Relaxed structures: amorphous Hf52Al31Si17 oxide

A learned potential made each cell by melting and quenching, and DFT then relaxed it at 0 K.

A cell of the glass, with its volume free (Al10Hf18O63Si6), relaxed in r2SCAN+rVV10:
97
Lattice="10.4457 0 0 0 10.4457 0 0 0 10.4457" pbc="T T T"
Hf 0.892 0.186 0.185
O 9.312 3.839 0.177
O 7.026 2.443 0.357
O 6.545 5.23 0.503
O 9.307 0.784 0.559
O 7.575 8.931 0.608
O 1.034 2.262 0.744
Hf 3.088 2.58 0.775
Al 0.485 4.032 0.944
O 4.115 6.144 0.884
O 9.042 6.383 0.874
O 10.22 8.832 1.076
Si 5.996 8.75 1.313
O 4.158 9.089 1.441
Al 5.78 1.84 1.497
O 4.932 3.569 1.486
O 1.825 7.231 1.451
Al 8.777 9.84 1.476
O 2.191 4.227 1.563
Al 2.722 5.803 1.934
O 6.17 10.305 2.024
O 1.789 9.922 2.101
O 3.919 1.28 2.251
O 10.332 4.728 2.447
Hf 5.612 5.511 2.373
Si 9.203 5.84 2.417
O 6.098 7.511 2.352
Si 3.372 10.196 2.356
Al 0.822 8.251 2.527
O 6.678 2.036 3.025
O 7.81 5.134 2.98
O 8.945 10.224 3.135
O 3.707 6.013 3.342
O 9.755 7.143 3.25
O 3.887 9.763 3.859
Hf 6.01 0.368 4.113
O 1.528 7.955 4.145
Hf 7.57 3.364 4.178
O 5.737 4.277 4.273
O 9.512 2.774 4.47
Hf 3.561 7.672 4.519
O 1.189 0.792 4.628
Hf 9.683 0.552 4.737
O 5.396 7.022 4.994
O 0.897 5.178 5.083
O 7.563 1.21 5.204
O 4.794 1.44 5.283
O 6.595 9.328 5.267
Hf 10.021 6.976 5.353
O 3.181 3.953 5.455
O 7.958 6.945 5.477
O 9.693 8.975 5.514
Hf 2.78 0.359 5.724
Al 10.264 3.85 5.657
Si 6.591 7.796 5.694
Hf 4.98 3.491 6.042
Si 2.231 5.087 6.042
O 2.828 6.605 6.101
O 3.643 8.997 6.142
O 7.209 3.431 6.222
O 9.189 5.1 6.254
O 0.28 2.681 6.832
O 9.341 0.485 6.89
O 1.392 9.782 6.943
Hf 7.249 1.469 7.217
Al 10.161 9.237 7.231
Hf 7.39 5.436 7.255
O 0.358 7.447 7.348
O 6.529 7.535 7.346
O 3.17 1.35 7.368
O 5.399 4.927 7.379
O 1.718 4.691 7.485
Hf 2.442 8.137 7.545
Si 10.119 1.628 7.811
O 5.568 2.313 7.915
O 6.485 10.317 8.281
O 8.705 2.073 8.56
O 3.795 9.123 8.748
Hf 4.29 0.618 8.762
O 0.581 0.901 8.843
O 7.417 4.251 8.849
O 3.068 6.599 8.829
O 9.222 8.963 8.77
O 8.389 6.547 8.945
Al 2.305 5.037 9.039
Hf 7.199 8.536 8.984
O 3.473 3.815 9.584
O 1.467 8.588 9.609
Hf 5.623 3.733 9.763
Hf 10.281 7.334 9.836
O 0.849 5.445 10.016
Al 8.156 5.202 10.208
O 5.57 8.163 10.22
O 2.8 0.668 10.251
O 4.886 1.762 10.327
Al 8.652 2.26 10.348
Hf 3.434 7.809 10.382

A cell of the glass, with its volume free (Al12Hf18O66Si6), relaxed in r2SCAN+rVV10:
102
Lattice="10.7486 0 0 0 10.7486 0 0 0 10.7486" pbc="T T T"
Hf 0.604 4.009 0.049
O 7.787 3.189 0.069
Hf 7.84 10.118 0.139
O 0.806 10.561 0.299
O 6.912 5.516 0.393
Si 10.63 1.133 0.702
O 9.59 4.902 0.859
O 5.231 2.995 1.031
Al 5.249 5.002 1.081
Hf 9.228 7.017 1.072
Si 4.078 9.555 1.14
O 3.885 6.153 1.349
O 7.773 8.381 1.271
O 9.268 0.588 1.426
O 2.686 8.723 1.399
O 10.708 8.086 1.534
O 0.891 2.094 1.551
O 1.904 4.333 1.631
Al 1.079 9.355 1.603
Hf 7.901 4.211 1.832
O 5.028 8.514 1.929
O 6.887 10.683 1.964
O 4.096 0.178 2.107
Al 4.831 1.859 2.278
Si 1.883 3.001 2.524
O 6.08 4.78 2.664
O 8.493 6.079 2.783
O 3.305 2.381 2.964
Hf 6.706 8.85 3.008
O 8.751 2.9 3.089
Hf 3.263 7.17 3.075
O 1.371 10.248 3.081
Hf 8.111 0.9 3.292
O 6.128 1.859 3.479
O 1.498 6.797 3.653
O 1.026 3.007 3.873
O 10.08 1.014 4.046
O 8.244 9.73 4.074
O 6.141 7.31 4.205
Hf 3.486 10.633 4.165
Al 5.913 5.445 4.302
O 4.082 5.829 4.26
Si 0.553 0.016 4.417
Al 10.027 2.934 4.414
O 10.087 4.758 4.437
Si 8.851 5.816 4.385
O 5.55 9.908 4.447
O 3.412 8.67 4.561
O 9.57 7.152 4.927
O 7.527 5.22 5.027
O 1.809 0.839 5.052
O 0.161 9.521 5.321
O 7.884 1.756 5.381
O 5.27 4.021 5.362
Hf 0.866 6.025 5.422
O 4.192 1.158 5.49
Hf 5.825 2.148 5.466
Al 1.633 2.651 5.583
O 2.173 4.458 5.572
Hf 5.252 8.34 5.797
Al 3.835 4.981 5.914
Hf 9.098 8.945 5.853
O 10.633 2.67 6.069
O 4.756 6.476 6.609
O 7.053 8.479 6.642
O 10.425 5.617 6.941
O 8.786 10.57 6.934
Si 8.075 1.225 6.972
O 1.851 7.016 6.98
O 2.072 2.324 7.213
O 6.421 1.039 7.263
O 4.168 9.179 7.494
O 3.937 4.272 7.61
O 9.475 8.031 7.666
O 8.754 2.276 7.957
Hf 0.106 2.368 8.134
Al 2.815 8.055 8.084
O 0.446 0.491 8.319
Al 7.781 8.018 8.277
Al 3.157 2.88 8.402
Hf 5.235 5.646 8.429
O 7.12 6.396 8.479
Hf 0.122 6.632 8.496
O 6.553 4.001 8.603
Hf 5.31 10.518 8.716
O 4.409 1.724 8.945
O 1.319 8.507 8.982
O 10.18 4.424 9.079
O 3.777 7.003 9.185
O 6.819 9.175 9.252
Al 0.292 9.892 9.333
O 1.854 3.132 9.541
Hf 8.225 4.854 9.533
O 9.22 6.75 9.83
O 9.43 9.618 9.939
O 6.625 0.786 10.03
Hf 5.983 2.646 9.951
O 1.413 5.841 10.118
O 4.452 4.731 10.159
O 10.292 2.165 10.275
O 4.316 9.938 10.364
Al 3.122 5.979 10.496

A cell of the glass, with its volume free (Al10Hf18O63Si6), relaxed in r2SCAN+rVV10:
97
Lattice="10.6448 0 0 0 10.6448 0 0 0 10.6448" pbc="T T T"
Hf 7.585 7.011 0.042
O 5.821 0.751 0.159
Al 9.731 9.636 0.162
Si 5.118 4.432 0.447
O 1.922 4.349 0.784
O 0.566 8.901 0.762
O 0.186 1.523 0.905
O 4.167 5.627 1.026
O 3.246 1.408 1.19
O 2.728 7.638 1.299
O 0.415 6.411 1.356
O 6.795 8.452 1.351
Hf 1.669 2.644 1.529
Al 2.397 5.842 1.513
Hf 4.753 7.755 1.542
O 8.836 10.375 1.506
Al 9.202 1.911 1.646
O 8.245 6.134 1.623
O 5.522 3.618 1.781
Hf 6.735 10.428 1.868
O 7.482 1.832 1.956
O 9.899 3.662 2.071
O 4.682 9.706 2.067
Al 9.7 5.444 2.18
Al 3.962 0.555 2.525
Hf 1.063 8.169 2.579
Si 6.36 2.677 2.758
O 0.751 10.042 3.045
O 5.441 1.319 3.06
O 2.205 6.09 3.303
O 9.637 1.569 3.409
O 4.745 7.011 3.397
O 1.502 2.938 3.466
O 2.873 0.664 3.841
Hf 9.61 10.191 3.791
O 7.086 3.456 3.935
O 9.941 8.062 3.876
O 7.392 10.096 3.858
O 2.596 8.427 4.045
O 9.768 5.334 4.059
Hf 10.244 3.338 4.236
Si 3.33 6.926 4.16
O 4.005 3.771 4.657
Al 2.787 9.928 5.005
Hf 2.742 2.333 5.052
Al 6.267 10.497 5.169
O 4.578 9.91 5.273
Hf 9.572 6.904 5.549
Al 7.145 2.958 5.61
O 10.279 10.619 5.607
O 6.343 1.458 5.735
O 3.509 6.477 5.715
O 8.961 2.725 5.796
O 1.046 3.226 5.852
O 0.697 6.856 6.156
O 2.614 0.604 6.338
O 6.36 4.376 6.39
Hf 4.327 4.67 6.403
Al 9.61 1.269 6.54
O 2.35 8.974 6.57
O 8.843 8.424 6.775
O 6.462 9.546 6.754
O 3.525 2.887 7.013
O 9.074 5.487 7.134
Hf 4.372 10.036 7.313
O 8.4 0.447 7.502
Hf 2.107 7.102 7.472
O 0.368 1.486 7.632
Si 7.888 9.459 7.587
O 2.543 5.132 7.673
Hf 1.741 3.334 7.804
Hf 1.309 10.212 7.887
O 4.272 8.071 7.953
O 5.045 5.597 8.185
O 5.241 0.895 8.342
Hf 7.07 4.845 8.323
O 7.323 2.911 8.359
O 6.98 7.081 8.436
O 10.479 3.75 8.632
Si 9.888 5.272 8.557
Si 5.367 7.125 8.681
O 1.331 8.393 8.858
O 2.99 10.552 8.867
O 0.494 6.204 8.975
Hf 7.115 1.108 9.19
O 7.533 9.665 9.184
O 10.429 10.493 9.397
Hf 10.443 1.854 9.6
O 1.933 2.27 9.589
O 8.686 5.381 9.607
Hf 3.979 1.46 9.895
O 4.487 3.368 10.03
O 5.331 7.5 10.244
O 9.292 7.99 10.217
Al 0.396 7.495 10.265
O 8.637 1.834 10.403
O 6.407 5.099 10.351

A cell of the glass, with its volume free (Al10Hf18O63Si6), relaxed in r2SCAN+rVV10:
97
Lattice="10.4798 0 0 0 10.4798 0 0 0 10.4798" pbc="T T T"
Hf 10.387 3.226 0.225
O 2.705 10.364 0.211
O 9.241 8.59 0.336
Hf 2.006 6.161 0.376
Hf 0.485 9.603 0.502
O 6.669 8.53 0.58
O 7.232 1.486 0.813
Al 3.442 8.823 0.83
O 1.83 8.066 1.052
Hf 7.779 9.998 1.208
O 0.746 4.952 1.335
Al 2.427 1.178 1.53
O 5.718 3.758 1.488
O 3.641 5.548 1.465
O 6.26 6.215 1.475
O 1.427 2.608 1.616
O 8.83 3.278 1.654
O 8.915 6.462 1.977
O 4.631 9.111 2.126
O 9.567 10.429 2.071
O 4.019 1.234 2.16
Al 6.067 7.833 2.261
Hf 6.987 2.547 2.53
Al 8.83 4.812 2.501
O 1.496 10.446 2.457
O 6.461 0.439 2.743
Si 4.882 0.107 2.879
O 7.595 8.603 2.934
Hf 5.059 5.066 2.992
Hf 1.355 4.09 3.219
O 3.368 3.782 3.314
Al 9.004 7.636 3.266
Si 0.137 10.15 3.296
O 7.303 4.635 3.49
O 0.082 8.506 3.454
O 5.378 7.003 3.718
O 9.865 4.443 3.904
O 1.718 5.897 3.923
O 5.535 2.676 4.215
O 7.97 2.151 4.384
O 4.478 10.396 4.404
O 10.181 0.373 4.622
O 9.321 6.932 4.888
O 2.498 8.646 4.875
O 1.607 3.097 5.102
O 4.669 5.081 5.072
Hf 1.083 7.322 5.069
Hf 3.703 3.349 5.236
Hf 8.4 4.92 5.371
Al 8.814 0.975 5.523
Si 6.555 2.409 5.506
Si 3.741 9.465 5.504
Al 5.361 6.715 5.558
O 7.141 6.493 5.919
O 6.932 0.878 6.037
O 4.846 8.418 6.107
O 7.231 3.656 6.288
O 3.213 0.101 6.539
O 5.043 2.513 6.602
O 9.681 1.988 6.701
O 0.147 8.124 6.736
Hf 8.575 7.859 6.771
O 9.881 4.865 6.896
O 1.96 6.47 6.933
O 8.789 10.018 6.888
Hf 0.791 3.251 7.012
O 2.881 4.058 7.055
O 4.557 6.268 7.258
Si 3.138 5.561 7.625
O 6.87 8.417 7.75
Hf 6.776 10.377 7.807
O 1.335 1.509 7.947
Al 1.281 7.915 8.085
Si 5.024 2.654 8.27
O 2.93 8.513 8.311
Hf 9.987 0.716 8.362
O 8.863 6.908 8.45
Hf 2.882 0.163 8.48
Hf 4.975 7.91 8.5
O 6.397 1.811 8.56
O 4.987 9.964 8.647
Al 10.01 5.481 8.682
O 3.777 1.902 8.905
O 0.714 9.541 8.906
O 5.366 4.025 8.976
O 0.726 4.074 8.988
O 9.131 2.528 9.189
O 3.187 5.489 9.273
O 0.774 6.723 9.306
O 8.107 0.137 9.368
O 6.316 6.496 9.384
Al 7.649 1.899 9.713
O 9.042 5.082 10.155
O 0.183 1.058 10.406
Hf 8.043 6.879 10.434
O 4.188 7.565 10.384
Hf 5.092 5.313 10.457

A cell of the glass, with its volume free (Al12Hf18O66Si6), relaxed in r2SCAN+rVV10:
102
Lattice="10.5064 0 0 0 10.5064 0 0 0 10.5064" pbc="T T T"
Si 8.724 6.624 0.15
Hf 1.614 5.751 0.389
Hf 6.214 9.341 0.416
O 10.274 7.158 0.465
O 4.952 0.655 0.614
O 1.149 3.693 0.551
O 4.973 7.532 0.748
O 7.732 0.183 0.8
O 8.802 5.156 0.768
O 1.893 10.098 0.785
O 7.532 7.544 0.878
O 4.36 3.237 1.031
O 6.31 4.932 1.13
Al 0.061 2.247 1.27
O 2.023 7.592 1.534
Si 5.186 1.941 1.584
Al 7.803 4.125 1.834
Al 6.18 6.584 1.761
O 9.02 2.829 1.892
O 1.629 1.764 1.989
O 6.679 2.301 2.048
O 9.953 0.607 2.124
Hf 2.657 3.398 2.139
Al 8.202 1.218 2.19
O 1.761 5.196 2.427
O 5.67 9.201 2.407
Al 1.302 0.089 2.589
Hf 3.829 7.994 2.676
O 4.609 6.093 2.785
O 4.175 1.776 2.894
Al 0.931 7.494 2.978
O 0.437 9.116 3.241
O 3.02 10.044 3.31
O 7.639 4.769 3.508
O 6.798 7.006 3.489
O 7.775 0.421 3.778
O 10.35 6.313 3.76
O 2.368 7.208 4.01
Si 3.869 0.692 4.117
O 2.368 3.382 4.088
Hf 6.575 8.997 4.243
O 0.823 0.863 4.344
Hf 5.654 5.124 4.29
O 8.6 8.488 4.263
Hf 9.668 10.22 4.443
Hf 1.487 5.169 4.562
Hf 8.51 6.414 4.579
O 4.687 8.14 4.601
O 5.323 0.222 4.657
O 5.756 3.188 4.67
O 0.209 3.56 5.112
Hf 6.721 1.663 5.298
Al 1.518 2.218 5.277
O 3.661 5.276 5.328
O 3.252 1.47 5.395
O 8.639 2.138 5.524
Hf 3.266 7.517 5.922
O 8.789 4.934 6.018
O 6.218 5.903 5.952
Si 9.416 3.441 6.121
O 1.34 6.348 6.211
O 2.264 9.097 6.243
O 7.033 9.618 6.211
O 8.299 7.231 6.527
O 9.977 9.885 6.478
O 2.109 3.698 6.841
Si 3.489 4.586 6.839
O 1.409 1.426 6.988
Al 1.182 10.164 7.069
O 6.167 1.427 7.205
Al 3.261 2.005 7.289
O 4.465 3.42 7.291
O 4.701 8.028 7.382
O 9.906 3.197 7.619
O 7.338 3.704 7.613
Hf 7.329 5.657 7.586
Hf 5.608 9.817 7.64
O 3.265 5.981 7.695
Hf 8.83 8.662 7.783
O 3.988 0.498 7.898
Al 1.249 6.512 7.967
O 0.154 7.881 8.175
Si 6.774 2.43 8.406
O 1.689 10.005 8.77
O 7.915 1.442 8.903
Hf 0.87 3.08 8.865
O 7.027 9.185 8.932
O 0.884 5.138 9.018
O 5.748 5.728 9.014
O 8.416 6.732 9.048
O 2.701 2.213 9.153
Hf 4.259 7.11 9.262
O 2.179 7.336 9.457
O 5.856 2.929 9.618
O 4.558 9.249 9.6
O 9.563 9.61 9.573
Hf 3.199 0.372 9.82
Al 8.901 0.644 10.004
O 10.309 1.744 10.093
Hf 0.818 8.786 10.133
Al 5.18 4.417 10.303
O 3.559 5.356 10.411

A cell of the glass, with its volume free (Al10Hf18O63Si6), relaxed in r2SCAN+rVV10:
97
Lattice="10.4247 0 0 0 10.4247 0 0 0 10.4247" pbc="T T T"
O 1.965 2.383 0.113
O 5.139 2.408 0.099
O 4.786 5.301 0.075
O 4.123 8.516 0.196
O 9.806 3.402 0.425
Si 5.749 8.729 0.387
O 1.26 10.159 0.385
Hf 2.886 6.619 0.594
O 8.677 0.604 0.865
O 8.711 5.935 0.906
O 5.95 10.248 0.868
Hf 0.18 1.547 0.959
Hf 6.851 1.604 0.992
Al 3.588 1.949 0.959
Al 2.957 9.725 1.039
O 7.355 3.697 1.173
Al 1.855 3.981 1.216
Si 8.855 4.328 1.276
O 6.359 7.658 1.415
O 2.214 8.211 1.747
O 3.521 3.57 1.767
Hf 5.367 4.485 1.812
O 3.229 0.676 2.133
O 1.756 5.558 2.111
O 0.971 2.916 2.337
O 4.131 6.148 2.358
O 9.852 8.106 2.493
O 5.677 2.605 2.691
Hf 8.731 9.936 2.681
O 10.349 0.708 2.75
O 9.39 4.576 2.883
O 6.635 5.661 3.036
Hf 8.454 6.557 2.987
O 7.326 0.945 3.055
Al 1.093 8.228 3.059
O 4.291 8.976 3.1
Hf 5.482 7.522 3.343
O 7.572 8.394 3.481
Al 0.392 3.726 3.741
Al 2.762 5.734 3.661
Si 6.223 1.752 3.974
O 1.442 9.608 4.044
O 1.442 6.947 4.286
Hf 3.408 10.32 4.3
Al 0.444 0.64 4.469
O 1.923 4.322 4.508
O 9.233 10.126 4.636
O 5.148 0.816 4.668
O 4.148 6.317 4.729
O 10.199 2.518 4.93
O 2.067 1.396 5.043
O 8.643 6.426 4.959
O 6.918 2.65 5.17
O 4.507 3.476 5.348
O 6.212 7.898 5.333
Hf 8.288 8.562 5.567
Si 0.846 7.014 5.822
Al 5.376 6.499 5.899
O 3.491 9.172 5.918
Hf 2.695 3.122 6.061
Si 5.915 3.505 6.133
O 10.201 8.166 6.068
O 6.401 5.088 6.259
O 0.293 5.545 6.336
Si 9.931 2.511 6.584
O 9.546 0.993 6.909
Hf 8.653 5.536 6.853
O 2.018 7.172 6.932
O 8.8 3.573 6.983
O 7.531 9.768 7.069
O 0.968 2.808 7.339
O 7.83 7.373 7.38
O 3.133 4.588 7.527
O 5.129 7.155 7.507
O 3.391 1.747 7.56
O 5.656 3.152 7.716
Hf 3.351 8.549 7.714
Al 6.36 8.553 7.707
O 5.037 9.772 8.06
O 1.729 9.674 8.309
Hf 1.491 5.715 8.391
Hf 8.661 0.261 8.566
Hf 4.944 5.275 8.567
O 9.738 5.922 8.592
Hf 5.071 1.305 8.695
Hf 1.837 1.256 8.786
O 6.992 5.55 8.907
O 3.363 6.653 8.954
O 10.291 1.207 9.305
O 7.083 1.251 9.264
O 9.358 8.878 9.335
Hf 8.27 6.914 9.529
O 6.683 8.399 9.486
Al 0.675 8.963 9.618
O 1.244 7.351 9.811
O 3.54 0.615 9.946
O 1.944 4.901 10.139
